Relaxed structures: Fm-3m LaSe(100) on R-3m KNdS2(10-14)

2 cells of LaSe(100) on 1 of KNdS2(10-14), with [011] along [1-210]; the film is strained by +1.6% and −3.0% in the plane and +0.4% along its normal. The learned potential PET-MAD placed the film on the substrate, for up to three pairs of terminations. DFT then relaxed up to 6 Å on each side of the interface, with the rest of the substrate held and the rest of the film rigid, and the same atoms of each slab alone.

The interface (6 K, 8 La, 6 Nd, 12 S and 8 Se atoms), relaxed in r2SCAN+rVV10:
40
Lattice="4.1721 0 0 0 8.7373 0 0 0 40.96" pbc="T T F"
S 0.002 1.05 6.636
K 2.09 7.376 6.694
Nd 2.086 2.894 6.894
S 0.001 4.919 6.934
S 2.085 3.065 9.705
K 4.171 0.676 9.819
Nd 4.17 5.086 9.805
S 2.082 7.044 9.963
S 0 5.183 12.739
K 2.086 2.761 12.896
Nd 2.086 7.129 12.896
S 0 0.339 13.053
S 2.086 7.175 15.753
Nd 0 0.384 15.91
K 0 4.753 15.91
S 2.086 2.331 16.067
S 0 0.474 18.762
Nd 2.086 2.418 18.939
K 2.086 6.775 18.912
S 4.172 4.359 19.094
K 4.171 0.06 21.81
S 2.085 2.472 21.898
Nd 4.171 4.481 21.939
S 2.085 6.417 22.051
La 2.085 2.295 24.91
Se 4.171 4.466 24.928
La 2.085 6.641 24.944
Se 4.171 0.105 24.965
Se 2.086 2.298 27.96
La 0 4.483 28.016
Se 2.086 6.673 27.986
La 0 0.118 28.05
Se 0 0.12 31.005
La 2.086 2.305 31.047
Se 0 4.489 31.005
La 2.086 6.673 31.047
La 0 0.124 33.911
La 0 4.493 33.911
Se 2.088 2.308 34.212
Se 2.088 6.676 34.212

The strained slab of Fm-3m LaSe(100) alone (8 La and 8 Se atoms), relaxed in r2SCAN+rVV10:
16
Lattice="4.1721 0 0 0 8.7373 0 0 0 22.4" pbc="T T F"
Se 0 0.147 6.491
Se 0 4.516 6.491
La 2.086 2.332 6.832
La 2.086 6.7 6.832
La 0 0.145 9.666
Se 2.086 2.329 9.73
La 0 4.514 9.666
Se 2.086 6.698 9.73
Se 0.001 0.143 12.69
La 2.087 2.328 12.732
Se 0.001 4.512 12.69
La 2.087 6.696 12.732
La 0.001 0.147 15.596
La 0.001 4.516 15.596
Se 2.089 2.33 15.897
Se 2.089 6.699 15.897
